Relaxed structures: amorphous SiO2/HfO2 with an oxide layer of 75% Al and 25% Bi

Each slab has the added oxide between SiO2 below and HfO2 above. Learned potentials melted, quenched and relaxed it. DFT then relaxed only its middle, for up to 12 steps.

A slab (Al6Bi2Hf24O108Si24), relaxed in r2SCAN:
164
Lattice="10.5 0 0 0 10.5 0 0 0 29" pbc="T T F"
O 3.771 7.743 5.488
O 9.585 5.311 5.592
O 9.465 2.635 5.715
O 9.933 0.17 5.766
O 1.26 6.575 5.765
O 5.697 9.625 5.769
O 1.648 9.165 5.866
O 7.476 1.032 6.129
O 9.752 8.157 6.145
Si 2.315 7.725 6.184
Si 10.224 6.617 6.33
O 6.062 6.858 6.259
Si 5.131 8.196 6.275
Si 9.016 1.282 6.482
O 4.958 1.707 6.465
Si 9.757 3.975 6.52
Si 0.182 9.459 6.482
Si 6.038 0.501 6.592
O 5.662 4.224 6.834
O 0.708 3.971 7.237
Si 4.71 3.021 7.403
O 3.136 3.356 7.431
Si 5.891 5.716 7.433
O 8.655 4.036 7.708
O 2.402 7.455 7.795
O 4.741 8.423 7.846
O 9.818 6.382 7.901
O 9.345 1.273 8.103
O 0.458 9.829 8.058
O 6.136 0.165 8.151
Si 1.774 3.389 8.302
O 4.539 5.926 8.325
O 7.151 5.95 8.422
Si 8.667 5.42 8.542
Si 3.788 7.325 8.601
O 1.317 1.88 8.733
Si 0.189 0.711 8.892
O 5.104 2.772 8.948
O 1.816 4.361 9.565
Si 6.42 0.08 9.732
O 9.125 4.931 10.002
O 7.771 9.693 10.002
O 3.752 7.752 10.134
O 10.162 0.497 10.444
O 6.706 1.53 10.417
O 2.36 10.071 10.41
Si 5.715 2.813 10.452
O 5.109 9.965 10.485
Si 3.702 9.27 10.807
O 6.486 4.154 10.973
Si 8.954 9.943 11.086
Si 1.878 4.674 11.155
O 4.53 2.58 11.502
O 3.137 5.556 11.46
O 9.948 8.774 11.547
Si 9.499 4.984 11.565
O 0.539 5.496 11.614
O 2.033 3.209 11.884
O 5.662 6.54 12.003
Si 6.681 5.325 12.107
O 8.233 5.813 12.166
Al 3.945 6.889 12.157
Bi 1.201 9.99 12.186
O 3.388 8.636 12.291
O 8.269 0.145 12.366
Si 3.32 2.489 12.549
O 9.576 3.616 12.467
O 3.023 0.92 12.887
Si 7.381 0.424 13.692
O 6.391 4.71 13.658
O 5.805 10.478 13.701
O 3.752 6.522 13.904
O 7.45 1.975 14.04
Si 10.212 3.364 13.972
O 3.806 2.968 14.055
O 10.314 1.789 14.265
O 1.142 4.027 14.273
Al 5.281 5.921 14.55
Al 7.426 3.554 14.654
Hf 3.933 0.85 14.825
O 7.899 9.8 14.841
O 6.226 7.288 14.919
O 9.098 4.139 14.982
Bi 2.313 7.694 15.139
O 3.849 9.337 15.055
O 9.637 7.136 15.352
Hf 5.877 9.093 15.403
O 0.278 9.773 15.359
Al 0.541 0.981 15.645
Al 9.311 8.834 15.556
O 2.246 1.473 15.684
Hf 2.532 3.843 15.672
O 4.589 5.079 15.937
O 2.07 5.754 16.071
O 5.385 0.643 16.2
O 6.772 3.754 16.22
Hf 9.383 5.69 16.654
Si 5.389 4.079 16.924
O 4.173 2.952 17.105
O 1.192 3.658 17.146
O 10.233 1.492 17.162
O 8.715 8.987 17.232
O 2.96 7.738 17.256
O 7.772 6.407 17.397
O 5.704 8.794 17.423
O 7.394 1.704 17.757
Al 2.099 6.213 17.823
O 0.336 6.549 17.847
Hf 8.919 0.284 18.203
Hf 5.696 0.453 18.17
O 9.153 4.131 18.34
O 5.781 4.353 18.487
Hf 0.286 2.834 18.648
Hf 7.286 7.904 18.65
O 2.989 5.022 18.728
O 0.108 10.022 18.919
O 3.979 10.239 18.873
Hf 7.477 3.206 19.026
Hf 3.952 8.337 18.972
O 7.234 9.974 19.054
Hf 3.747 3.318 19.174
Hf 0.246 8.149 19.201
O 2.083 2.263 19.5
O 9.11 1.867 19.621
O 5.521 2.02 19.57
O 5.579 7.291 19.572
O 2.131 7.419 19.574
O 8.997 7.384 19.662
O 3.84 3.229 21.244
O 7.339 3.23 21.247
O 0.335 3.229 21.251
O 0.34 8.48 21.261
O 3.842 8.481 21.261
O 7.343 8.483 21.262
O 0.339 0.703 21.448
O 3.839 0.701 21.447
O 0.341 5.954 21.448
O 3.841 5.955 21.444
O 7.34 5.957 21.449
O 7.339 0.702 21.455
Hf 2.09 1.819 21.731
Hf 5.589 1.817 21.733
Hf 9.089 1.82 21.736
Hf 2.091 7.071 21.742
Hf 5.59 7.072 21.741
Hf 9.091 7.073 21.743
Hf 0.339 4.483 22.835
Hf 3.839 4.482 22.829
Hf 7.338 4.481 22.833
Hf 0.339 9.736 22.843
Hf 3.839 9.736 22.844
Hf 7.34 9.734 22.847
O 2.091 3.19 23.2
O 5.588 3.188 23.202
O 9.086 3.19 23.208
O 2.09 8.442 23.215
O 5.591 8.44 23.217
O 9.092 8.442 23.218
O 2.089 0.386 23.265
O 5.586 0.383 23.268
O 9.091 0.385 23.269
O 2.091 5.63 23.262
O 5.587 5.629 23.262
O 9.089 5.63 23.263

A slab (Al6Bi2Hf24O108Si24), relaxed in r2SCAN:
164
Lattice="10.5 0 0 0 10.5 0 0 0 29" pbc="T T F"
O 0.125 0.099 5.305
O 0.422 7.996 5.363
O 2.744 9.601 5.512
O 8.546 9.056 5.609
O 8.246 1.367 5.73
Si 1.164 9.407 5.771
O 7.656 3.997 5.914
O 8.871 6.288 5.873
Si 9.131 0.048 6.012
Si 9.46 7.758 6.093
O 6.388 6.367 6.449
O 4.395 0.877 6.462
O 4.925 8.612 6.527
Si 7.702 5.45 6.648
Si 7.792 2.586 6.719
Si 3.871 9.848 6.697
O 3.899 6.18 7.17
Si 5.206 7.167 7.21
O 3.931 3.467 7.273
O 6.352 2.299 7.373
O 1.158 9.436 7.383
Si 4.771 2.083 7.505
O 9.299 10.493 7.642
O 9.624 7.905 7.728
O 8.867 2.793 7.931
Si 3.706 4.853 8.105
Si 10.282 9.322 8.189
O 7.91 5.144 8.254
O 3.472 9.816 8.285
O 2.251 5.004 8.804
O 5.641 7.363 8.775
O 4.45 1.598 9.018
Si 8.786 3.986 9.041
O 4.963 4.928 9.171
O 10.188 4.651 9.413
Si 3.804 0.212 9.584
O 1.463 2.764 9.71
Si 1.206 4.353 9.787
O 10.457 9.258 9.775
Si 5.614 6.227 9.985
O 7.918 3.516 10.294
O 2.465 0.528 10.457
O 4.735 9.901 10.626
O 7.143 6.276 10.655
Si 1.416 1.657 10.849
O 10.443 1.067 10.974
Si 10.098 9.993 11.152
O 1.499 4.85 11.286
O 4.686 6.26 11.319
O 8.526 10.005 11.468
Si 7.171 3.453 11.734
O 5.595 3.688 11.865
Si 7.845 6.232 12.136
O 7.539 1.968 12.21
Si 4.798 9.884 12.249
O 1.661 2.388 12.338
O 0.53 9.429 12.333
O 9.364 6.671 12.396
Si 7.694 0.419 12.511
Al 4.623 4.976 12.508
O 7.8 4.667 12.646
Si 1.734 4.06 12.672
O 6.322 10.152 12.675
O 3.931 0.621 12.833
O 4.481 8.409 12.872
O 6.982 7.237 13.126
O 3.217 4.228 13.19
O 0.583 4.487 13.679
Al 10.429 6.118 13.668
Si 5.486 7.475 13.75
O 1.215 7.29 13.796
Si 0.944 8.853 13.794
O 8.445 0.403 13.896
O 5.032 5.896 14.099
Bi 2.648 1.278 14.265
O 2.102 9.788 14.423
O 10.118 9.11 14.758
Si 9.358 0.017 15.109
O 5.744 8.325 15.115
O 10.449 1.153 15.347
O 9.684 6.03 15.307
Bi 8.212 7.73 15.757
O 3.739 3.375 16.12
Hf 4.746 5.003 16.225
O 8.377 10.14 16.325
Al 10.376 4.79 16.37
O 1.095 3.445 16.45
O 9.124 3.522 16.646
O 3.894 6.777 16.55
Al 10.354 2.168 16.739
Al 5.242 7.957 16.753
O 6.697 6.718 16.941
O 5.979 4.356 17.664
O 0.695 5.683 17.701
O 1.202 1.33 17.838
O 6.159 9.052 17.816
Hf 2.599 3.083 17.853
O 8.739 8.185 18.039
O 1.209 8.595 18.045
O 3.752 8.642 18.049
O 3.733 1.365 18.088
O 9.186 1.52 18.061
O 6.614 1.556 18.068
O 3.465 4.974 18.129
Hf 7.761 3.289 18.291
Hf 2.412 6.875 18.306
Hf 7.684 10.34 18.294
O 8.545 5.217 18.414
Hf 2.41 10.245 18.507
Al 7.713 6.765 18.628
O 0.966 3.406 19.34
O 6.176 6.774 19.529
Hf 5.178 1.585 19.586
Hf 10.452 1.601 19.645
Hf 5.023 4.922 19.564
Hf 10.281 5.141 19.557
Hf 10.285 8.49 19.574
Hf 5.128 8.632 19.629
O 6.303 3.347 19.905
O 0.997 6.795 19.887
O 8.973 10.218 19.931
O 1.007 10.312 19.931
O 6.278 10.318 19.93
O 3.741 3.225 19.95
O 9.007 3.223 20.016
O 3.676 6.825 19.968
O 8.929 6.888 20.113
O 3.712 10.245 20.073
O 4.854 1.539 21.693
O 10.107 1.54 21.705
O 4.855 5.046 21.698
O 10.106 5.043 21.706
O 4.854 8.539 21.695
O 10.107 8.537 21.705
O 2.328 1.539 21.891
O 7.579 1.54 21.895
O 2.325 5.043 21.886
O 7.58 5.041 21.895
O 2.324 8.537 21.892
O 7.579 8.541 21.898
Hf 3.444 3.292 22.173
Hf 8.697 3.29 22.186
Hf 3.445 6.79 22.178
Hf 8.697 6.792 22.189
Hf 3.442 10.288 22.175
Hf 8.695 10.291 22.187
Hf 0.862 1.538 23.286
Hf 6.105 1.539 23.28
Hf 0.863 5.039 23.287
Hf 6.109 5.04 23.283
Hf 0.86 8.537 23.29
Hf 6.104 8.54 23.284
O 4.812 3.291 23.647
O 4.811 10.291 23.648
O 2.009 3.292 23.702
O 7.253 3.29 23.707
O 10.066 3.29 23.66
O 2.009 6.785 23.709
O 4.811 6.799 23.656
O 7.252 6.789 23.711
O 10.064 6.796 23.666
O 2.01 10.287 23.708
O 7.253 10.291 23.711
O 10.068 10.292 23.659

A slab (Al6Bi2Hf24O108Si24), relaxed in r2SCAN:
164
Lattice="10.5 0 0 0 10.5 0 0 0 29" pbc="T T F"
O 7.008 1.477 5.435
O 7.602 4.289 5.468
O 7.91 9.407 5.521
O 3.692 1.853 5.636
O 3.615 4.779 5.736
O 8.846 6.849 5.694
O 2.352 7.379 5.811
O 5.194 10.15 5.839
O 0.074 8.82 6.044
O 2.514 9.981 6.138
Si 6.789 10.482 6.08
Si 7.038 2.917 6.205
Si 9.007 8.393 6.247
Si 7.943 5.652 6.341
Si 3.836 0.393 6.389
Si 3.943 3.288 6.39
Si 1.629 8.667 6.532
Si 2.973 6.073 6.558
O 5.534 3.272 6.746
O 6.534 6.389 6.653
O 1.665 5.462 7.31
O 8.116 2.613 7.371
O 2.869 3.189 7.62
O 4.109 6.675 7.564
O 8.678 5.124 7.705
O 6.96 10.434 7.7
O 8.649 8.45 7.845
O 0.127 3.354 7.923
O 3.984 0.674 7.995
Si 5.672 6.67 7.984
Si 1.584 4.051 8.088
Si 9.042 3.619 8.219
O 1.655 8.47 8.158
Si 7.398 9.168 8.621
O 6.181 8.06 8.68
O 5.913 5.393 8.952
Si 3.652 0.574 9.584
Si 1.32 9.138 9.599
O 2.141 0.031 9.702
O 1.756 4.29 9.684
O 8.811 3.492 9.799
O 10.282 9.517 9.883
O 7.763 9.598 10.121
O 3.875 2.047 10.238
Si 6.152 5.17 10.504
O 4.547 10.138 10.596
O 6.012 3.571 10.712
O 1.701 8.031 10.721
O 7.653 5.541 11.002
Si 9.117 9.479 11.005
Si 8.823 4.401 11.141
Si 1.34 4.441 11.227
O 4.979 6.039 11.186
Si 4.891 2.62 11.35
O 10.301 5.052 11.338
O 2.401 5.509 11.881
O 9.16 8.13 11.924
O 9.241 0.23 12.024
O 5.71 1.405 12.138
O 1.366 3.105 12.112
Si 5.096 10.333 12.137
Si 3.84 6.068 12.316
Si 1.836 8.223 12.324
O 4.157 3.531 12.436
O 8.405 3.453 12.384
O 6.085 9.125 12.53
O 3.397 7.689 12.589
O 1.644 9.738 12.716
O 0.775 7.375 13.258
Si 9.704 7.851 13.445
O 4.034 10.317 13.397
Si 9.547 0.302 13.623
O 4.631 5.943 13.738
Al 2.304 0.315 13.926
Hf 7.389 2.822 13.915
O 0.453 1.076 13.955
Bi 0.636 3.267 14.138
Al 3.825 3.43 14.115
Bi 5.055 8.089 14.14
O 9.602 9.291 14.224
O 8.312 1.152 14.281
O 8.909 6.758 14.325
O 2.811 2.017 14.478
O 2.566 4.56 14.716
O 5.506 3.277 14.814
O 8.423 3.929 15.077
O 3.112 7.859 15.517
O 2.357 10.314 15.668
Hf 8.624 5.702 16.005
Hf 2.405 6.091 16.031
O 6.514 5.482 16.111
O 0.932 2.588 16.286
Al 5.364 4.11 16.42
O 0.313 5.768 16.391
Hf 2.712 1.582 16.644
Al 3.312 9.222 16.747
O 4.085 2.954 16.987
O 4.066 5.358 16.951
O 4.339 0.227 17.27
O 7.742 7.211 17.318
O 4.615 8.022 17.639
O 8.98 4.301 17.753
O 10.214 7.913 17.846
O 10.2 0.626 17.891
Hf 5.88 6.378 17.873
O 2.134 6.847 17.988
Hf 0.347 2.978 18.12
O 5.912 4.236 18.199
Al 0.502 6.197 18.19
O 2.158 9.362 18.203
Al 0.396 9.502 18.217
O 2.163 2.19 18.535
O 1.461 4.576 18.57
Hf 3.567 3.914 18.834
Hf 5.429 0.577 18.925
O 7.109 1.979 18.888
O 7.176 9.833 18.898
Hf 8.573 7.675 19.119
Hf 8.637 0.676 19.208
Hf 7.723 4.01 19.247
Hf 3.363 7.85 19.223
O 4.327 6.006 19.549
O 7.191 6.052 19.453
O 9.887 6.156 19.614
O 4.579 2.362 19.667
O 9.538 2.556 19.673
O 9.784 9.428 19.712
O 4.52 9.498 19.755
O 3.228 0.72 21.313
O 8.478 0.703 21.312
O 3.229 4.214 21.306
O 8.478 4.204 21.307
O 3.228 7.722 21.309
O 8.478 7.706 21.31
O 0.508 0.713 21.508
O 5.758 0.711 21.505
O 0.507 4.211 21.508
O 5.757 4.211 21.502
O 0.505 7.716 21.509
O 5.757 7.714 21.504
Hf 4.642 2.462 21.791
Hf 9.893 2.46 21.794
Hf 4.646 5.963 21.788
Hf 9.895 5.96 21.793
Hf 4.641 9.463 21.795
Hf 9.891 9.463 21.797
Hf 1.978 0.716 22.899
Hf 7.227 0.706 22.896
Hf 1.983 4.213 22.894
Hf 7.23 4.206 22.892
Hf 1.98 7.716 22.896
Hf 7.229 7.706 22.895
O 0.833 2.465 23.324
O 3.276 2.469 23.268
O 6.081 2.459 23.319
O 8.522 2.454 23.265
O 0.838 5.965 23.319
O 3.279 5.966 23.26
O 6.085 5.96 23.316
O 8.527 5.95 23.265
O 0.831 9.468 23.325
O 3.274 9.467 23.27
O 6.08 9.459 23.323
O 8.522 9.451 23.271

A slab (Al6Bi2Hf24O108Si24), relaxed in r2SCAN:
164
Lattice="10.5 0 0 0 10.5 0 0 0 29" pbc="T T F"
O 0.666 5.363 5.339
O 9.705 2.914 5.421
O 2.442 7.147 5.709
O 10.183 0.298 5.848
O 4.953 0.424 5.78
O 7.594 1.298 5.859
O 0.193 8.203 5.946
O 2.316 9.972 5.946
Si 9.18 1.547 6.198
Si 10.303 4.247 6.155
O 4.221 5.457 6.188
Si 0.956 6.766 6.163
O 5.508 2.968 6.315
O 4.506 8.368 6.408
Si 0.749 9.684 6.411
Si 6.073 1.426 6.462
O 6.653 5.391 6.453
Si 3.874 9.891 6.483
O 9.153 5.271 6.614
Si 3.725 6.947 6.645
Si 5.353 4.503 6.832
O 0.578 3.699 7.476
Si 7.882 5.614 7.458
O 9.308 1.839 7.796
O 0.909 6.389 7.762
O 6.154 0.969 8.028
O 0.769 9.697 8.045
O 3.804 10.355 8.047
O 7.91 7.113 8.109
O 3.369 6.848 8.241
O 5.13 4.514 8.453
Si 10.492 2.656 8.572
O 7.689 4.542 8.679
O 1.204 1.643 8.95
Si 2.011 6.292 8.947
Si 4.909 0.551 8.996
O 5.839 9.071 9.132
Si 6.921 7.87 9.313
Si 0.762 0.106 9.389
Si 6.329 4.863 9.518
O 2.274 4.81 9.595
O 9.937 3.247 9.976
O 6.277 6.437 9.953
O 9.779 0.022 10.074
O 1.477 7.242 10.122
O 4.592 1.534 10.184
O 8.082 8.488 10.31
O 1.824 10.215 10.537
O 6.255 3.724 10.654
Si 8.412 9.99 10.793
O 7.156 0.514 10.856
Si 2.515 4.384 11.132
Si 5.163 2.693 11.223
O 3.878 3.638 11.536
Si 10.254 3.271 11.571
O 1.384 3.402 11.716
Si 1.652 7.162 11.719
O 2.477 5.768 12.026
Si 2.108 9.985 12.119
O 9.64 4.645 12.168
O 2.514 8.406 12.22
O 0.179 7.087 12.384
O 9.821 2.023 12.45
O 8.606 10.038 12.467
O 3.259 0.513 12.613
O 5.773 2.015 12.56
Al 6.985 0.588 12.652
O 0.862 10.183 13.105
Si 9.885 5.889 13.157
Al 9.853 0.485 13.252
O 5.988 9.906 13.516
O 6.598 4.507 13.607
O 6.027 7.161 13.574
O 8.483 6.393 13.739
O 7.553 1.528 14.151
Al 6.299 2.928 14.247
Si 6.975 5.949 14.174
Si 5.586 8.547 14.262
Bi 2.917 4.336 14.384
O 0.375 5.535 14.414
O 3.973 8.708 14.476
Bi 3.932 0.696 14.554
O 4.508 2.884 14.644
O 9.712 0.226 15.037
O 1.657 8.575 15.495
O 1.831 0.959 15.574
O 2.894 6.112 15.641
Al 0.739 10.04 15.682
O 6.77 5.935 15.773
O 5.952 8.534 15.878
O 6.858 2.86 16.048
Hf 0.762 6.761 15.96
Hf 8.4 1.502 16.055
O 9.976 2.776 16.082
O 2.316 3.628 16.284
O 9.656 7.868 16.272
Hf 3.578 8.285 16.431
Al 1.19 2.323 16.456
Al 6.298 7.143 16.896
O 0.646 5.306 17.387
O 3.957 9.993 17.377
O 4.635 6.85 17.478
O 0.402 10.013 17.486
O 7.974 10.456 17.474
O 4.609 4.076 17.612
Hf 3.119 5.285 17.615
O 8.154 4.924 17.727
O 2.083 7.395 17.663
Hf 6.438 3.586 17.929
Hf 9.143 8.778 17.886
Hf 9.874 3.869 17.985
O 0.735 2.23 18.198
O 8.349 2.363 18.238
O 7.44 7.551 18.192
O 5.873 1.763 18.768
Hf 4.44 0.346 19.077
Hf 1.049 0.446 19.208
O 9.917 7.355 19.165
Hf 7.676 0.784 19.348
Hf 8.058 5.997 19.43
O 2.807 1.275 19.507
O 2.51 5.537 19.53
Hf 1.412 7.221 19.521
O 6.466 4.765 19.655
O 2.261 9.242 19.677
O 6.191 9.935 19.745
O 9.523 10.201 19.686
O 9.601 4.655 19.797
O 0.886 8.151 21.343
O 7.879 8.151 21.347
O 0.877 2.9 21.361
O 4.38 2.898 21.356
O 7.879 2.902 21.356
O 4.38 8.149 21.354
O 0.883 0.18 21.54
O 7.881 0.179 21.547
O 0.885 5.426 21.545
O 4.383 5.425 21.546
O 7.883 5.429 21.544
O 4.385 0.177 21.553
Hf 2.634 4.31 21.84
Hf 6.133 4.312 21.835
Hf 9.632 4.314 21.84
Hf 2.632 9.563 21.832
Hf 6.133 9.563 21.837
Hf 9.633 9.566 21.826
Hf 0.882 1.645 22.941
Hf 4.383 1.649 22.942
Hf 7.883 1.65 22.94
Hf 0.886 6.902 22.929
Hf 4.384 6.896 22.936
Hf 7.884 6.901 22.932
O 2.632 2.942 23.316
O 6.13 2.943 23.311
O 9.626 2.946 23.318
O 2.627 8.194 23.307
O 6.136 8.191 23.309
O 9.634 8.197 23.297
O 2.629 0.5 23.36
O 6.135 0.5 23.368
O 9.635 0.502 23.357
O 2.635 5.752 23.361
O 6.134 5.75 23.36
O 9.635 5.757 23.359

A slab (Al6Bi2Hf24O108Si24), relaxed in r2SCAN:
164
Lattice="10.5 0 0 0 10.5 0 0 0 29" pbc="T T F"
O 9.567 7.525 5.204
O 6.724 8.22 5.183
O 1.742 6.793 5.66
O 4.538 7.1 5.704
Si 8.147 7.855 5.972
Si 5.357 8.448 6.121
Si 0.199 6.823 6.182
O 7.968 3.675 6.353
O 10.166 5.298 6.432
Si 3.17 6.574 6.432
O 4.016 9.436 6.463
O 6.979 1.038 6.645
O 5.403 3.307 6.633
O 3.407 5.007 6.684
O 7.877 6.436 6.817
O 8.493 9.266 6.754
Si 6.842 2.643 6.981
Si 8.683 5.002 7.038
O 6.141 8.973 7.478
Si 7.304 10.127 7.466
Si 4.506 4.257 7.599
O 0.11 7.643 7.584
O 3.148 7.397 7.837
Si 3.329 9.028 7.912
O 1.824 9.548 8.161
O 5.345 5.358 8.513
O 6.963 2.756 8.591
O 3.683 3.305 8.611
O 8.854 4.557 8.612
Si 0.592 8.653 8.748
O 7.638 0.006 8.992
O 9.391 1.949 9.238
O 4.172 9.455 9.227
O 10.077 9.801 9.231
Si 8.341 3.188 9.385
Si 9.036 0.426 9.697
O 0.783 7.617 9.981
Si 5.397 5.792 10.106
Si 4.023 3.115 10.192
O 4.668 1.668 10.459
O 4.583 7.176 10.51
O 4.889 4.383 10.746
O 6.883 6.065 10.664
Si 4.231 8.772 10.681
O 8.098 3.16 11.007
O 2.65 3.206 11.056
O 0.964 5.162 11.135
Si 0.365 6.668 11.215
O 8.831 0.588 11.296
O 2.733 9.037 11.329
O 9.284 6.532 11.424
O 5.253 9.726 11.492
Si 5.089 0.825 11.807
Si 8.039 1.847 12.032
Si 2.126 4.427 12.016
Si 7.774 6.337 11.998
O 6.514 1.398 12.259
O 1.075 7.308 12.528
O 3.187 5.462 12.564
Si 2.166 8.482 12.744
O 7.344 7.723 12.755
O 3.993 1.095 12.948
Bi 1.946 1.395 13.056
O 7.668 5.184 13.122
O 1.551 3.572 13.278
O 8.649 2.016 13.509
O 3.43 8.078 13.6
O 1.294 9.601 13.584
Al 3.718 6.417 13.893
O 9.549 8.331 14.06
Si 7.919 8.254 14.188
Bi 10.114 4.458 14.387
O 5.222 5.873 14.51
O 7.416 9.712 14.596
Al 6.918 5.301 14.747
Si 0.095 9.371 14.73
Al 8.256 0.778 14.826
O 9.927 0.256 15.104
O 2.194 1.464 15.116
O 7.681 6.993 15.28
O 2.94 6.181 15.487
O 8.424 4.613 15.644
O 0.063 6.14 15.813
O 7.328 1.6 16.024
O 0.599 3.462 16.03
O 6.116 4.289 16.023
Al 4.49 5.088 16.03
O 0.775 8.639 16.021
Si 2.053 2.69 16.115
O 3.369 3.651 16.182
Al 1.57 6.973 16.218
Al 8.905 6.231 16.514
Hf 7.203 3.029 17.238
O 1.959 2.309 17.747
O 8.779 7.607 17.704
O 9.148 2.421 17.829
O 4.645 5.369 17.801
O 2.051 7.54 17.83
O 5.278 2.626 17.991
O 9.044 5.096 17.959
O 5.44 7.804 17.98
O 1.95 10.074 18.101
O 8.93 10.113 18.066
O 5.381 10.261 18.097
O 1.826 4.887 18.153
Hf 0.165 8.988 18.226
Hf 0.103 3.712 18.306
Hf 3.598 3.682 18.405
Hf 3.725 8.937 18.441
Hf 7.108 9.008 18.378
O 7.225 2.192 19.345
Hf 8.948 1.136 19.462
Hf 5.437 1.208 19.511
Hf 5.401 6.325 19.484
Hf 1.909 1.019 19.552
Hf 1.895 6.314 19.562
Hf 8.795 6.311 19.572
O 0.137 7.5 19.563
O 0.256 2.262 19.738
O 3.57 2.211 19.818
O 3.632 7.509 19.825
O 7.181 7.608 19.778
O 7.073 5.107 19.926
O 0.176 10.207 19.947
O 0.071 4.983 20.013
O 3.661 4.965 20.042
O 3.647 10.203 20.019
O 7.156 10.263 19.992
O 1.882 0.895 21.663
O 5.394 0.896 21.66
O 8.887 0.902 21.66
O 1.891 6.144 21.655
O 5.386 6.147 21.657
O 8.886 6.15 21.655
O 5.387 3.617 21.847
O 1.888 3.615 21.851
O 8.887 3.622 21.855
O 1.885 8.867 21.852
O 5.386 8.869 21.857
O 8.886 8.872 21.851
Hf 0.138 4.734 22.138
Hf 3.637 4.733 22.138
Hf 7.136 4.736 22.137
Hf 0.136 9.987 22.144
Hf 3.636 9.982 22.143
Hf 7.136 9.988 22.145
Hf 1.886 2.148 23.246
Hf 5.388 2.15 23.242
Hf 8.887 2.149 23.246
Hf 1.885 7.395 23.241
Hf 5.386 7.396 23.244
Hf 8.885 7.4 23.239
O 0.134 0.854 23.621
O 3.639 0.853 23.612
O 7.141 0.855 23.62
O 0.139 6.103 23.609
O 3.637 6.101 23.613
O 7.136 6.104 23.612
O 0.138 3.297 23.669
O 3.637 3.295 23.668
O 7.134 3.298 23.667
O 0.134 8.545 23.668
O 3.633 8.543 23.671
O 7.137 8.546 23.67

A slab (Al6Bi2Hf24O108Si24), relaxed in r2SCAN:
164
Lattice="10.5 0 0 0 10.5 0 0 0 29" pbc="T T F"
O 8.241 4.316 5.327
O 0.232 5.026 5.446
O 5.349 4.508 5.459
O 10.277 2.437 5.848
O 2.716 5.594 5.86
O 0.695 7.567 5.917
Si 9.689 3.949 6.032
Si 6.854 4.629 6.141
O 0.072 10.287 6.095
O 8.18 1.117 6.289
Si 1.188 6.043 6.264
O 2.595 9.152 6.275
Si 3.985 4.705 6.385
O 5.634 1.477 6.508
Si 9.772 1.103 6.647
O 3.477 3.138 6.624
Si 0.996 9.025 6.583
O 6.851 6.189 6.651
O 5.046 8.304 7.088
Si 7.044 1.832 7.203
Si 4.295 1.884 7.321
O 6.988 3.467 7.293
Si 3.743 9.258 7.425
O 3.729 0.395 7.638
O 4.532 5.652 7.635
Si 5.669 6.847 7.591
O 9.613 4.097 7.66
O 0.929 5.877 7.875
O 0.747 9.041 8.194
O 9.845 1.242 8.298
O 7.288 1.22 8.7
O 4.702 2.615 8.705
Si 10.188 5.199 8.698
O 3.22 8.6 8.818
O 8.946 6.193 8.982
O 6.398 7.083 9.016
Si 1.802 9.234 9.399
Si 8.708 1.347 9.483
Si 7.542 6.295 9.813
O 1.955 0.285 9.875
O 0.494 4.387 9.903
O 7.049 4.796 10.018
O 3.313 4.004 10.239
O 8.542 2.707 10.342
Si 4.457 2.851 10.273
O 2.082 6.3 10.392
O 8.963 0.208 10.609
Si 1.917 4.699 10.676
O 1.216 8.631 10.788
Si 7.38 3.607 11.048
O 3.774 1.632 11.116
O 5.858 2.943 11.113
O 7.646 7.008 11.235
Si 2.487 0.692 11.345
O 6.537 9.97 11.323
Si 1.155 7.137 11.392
O 10.133 6.71 11.536
Si 8.051 10.174 11.85
O 3.157 9.922 12.152
O 1.37 1.337 12.316
O 1.822 4.609 12.28
Si 8.814 7.32 12.29
O 7.944 4.041 12.476
O 8.885 8.921 12.453
Bi 5.407 0.218 12.929
O 1.813 7.228 12.884
O 7.726 0.655 13.169
Al 2.219 8.899 13.212
Al 2.775 5.358 13.535
O 4.141 6.439 13.715
O 8.697 6.597 13.69
O 5.592 8.756 13.65
Si 0.951 1.018 13.887
O 0.962 9.839 13.988
O 10.04 1.661 14.231
Hf 8.467 4.732 14.327
Si 4.57 7.801 14.416
Al 8.372 1.394 14.657
O 2.979 4.081 14.67
O 3.184 8.678 14.695
O 2.191 1.325 14.895
O 7.555 2.925 15.03
O 6.798 5.356 15.328
O 5.04 1.141 15.558
Hf 3.559 2.563 15.745
O 9.722 4.546 15.806
O 5.186 7.537 15.922
O 0.478 7.767 15.989
O 7.941 0.548 16.149
Hf 1.622 9.313 16.06
Si 6.458 6.552 16.338
Al 6.718 3.555 16.45
O 5 3.911 16.466
O 0.364 0.179 16.564
Al 6.228 0.622 16.761
O 7.727 7.379 16.797
Hf 9.621 7.781 17.415
Al 9.581 4.317 17.562
O 3.016 9.377 17.568
O 6.42 2.145 17.684
O 3.066 2.805 17.7
O 7.652 4.483 17.683
Hf 9.512 0.72 17.841
O 5.745 6.145 17.775
O 5.836 9.783 17.914
O 9.113 2.619 18.037
O 3.252 6.22 17.959
O 8.661 9.455 18.084
O 9.641 6.016 18.249
Hf 4.458 7.968 18.211
Hf 4.341 4.511 18.271
O 0.692 4.004 18.549
O 0.651 8.516 18.582
O 0.637 0.902 19.148
Bi 1.392 5.992 19.236
Hf 7.42 2.831 19.314
Hf 7.317 5.991 19.321
Hf 1.901 2.524 19.36
Hf 7.196 9.367 19.427
Hf 1.999 9.739 19.398
O 5.859 4.3 19.552
O 5.906 7.768 19.584
O 8.068 0.848 19.749
O 3.236 8.121 19.846
O 3.141 0.902 19.876
O 3.019 4.279 19.873
O 8.395 7.725 19.872
O 8.487 4.424 19.99
O 1.956 2.61 21.521
O 7.205 2.604 21.521
O 1.955 6.106 21.521
O 7.204 6.108 21.521
O 1.954 9.604 21.52
O 7.204 9.607 21.522
O 4.484 2.606 21.719
O 9.735 2.605 21.717
O 4.484 6.107 21.716
O 9.733 6.101 21.718
O 4.484 9.606 21.718
O 9.731 9.604 21.718
Hf 3.372 0.855 22.002
Hf 8.62 0.856 22.003
Hf 3.37 4.356 22.004
Hf 8.62 4.353 22.004
Hf 3.37 7.857 22.003
Hf 8.619 7.853 22.003
Hf 0.708 2.605 23.107
Hf 5.957 2.605 23.108
Hf 0.707 6.102 23.107
Hf 5.956 6.106 23.106
Hf 0.706 9.603 23.105
Hf 5.958 9.605 23.108
O 2.004 0.857 23.473
O 4.812 0.855 23.533
O 7.255 0.858 23.479
O 10.063 0.855 23.53
O 2.004 4.358 23.479
O 4.81 4.357 23.531
O 7.251 4.356 23.476
O 10.061 4.353 23.534
O 2.005 7.855 23.478
O 4.813 7.858 23.53
O 7.255 7.856 23.479
O 10.063 7.853 23.528
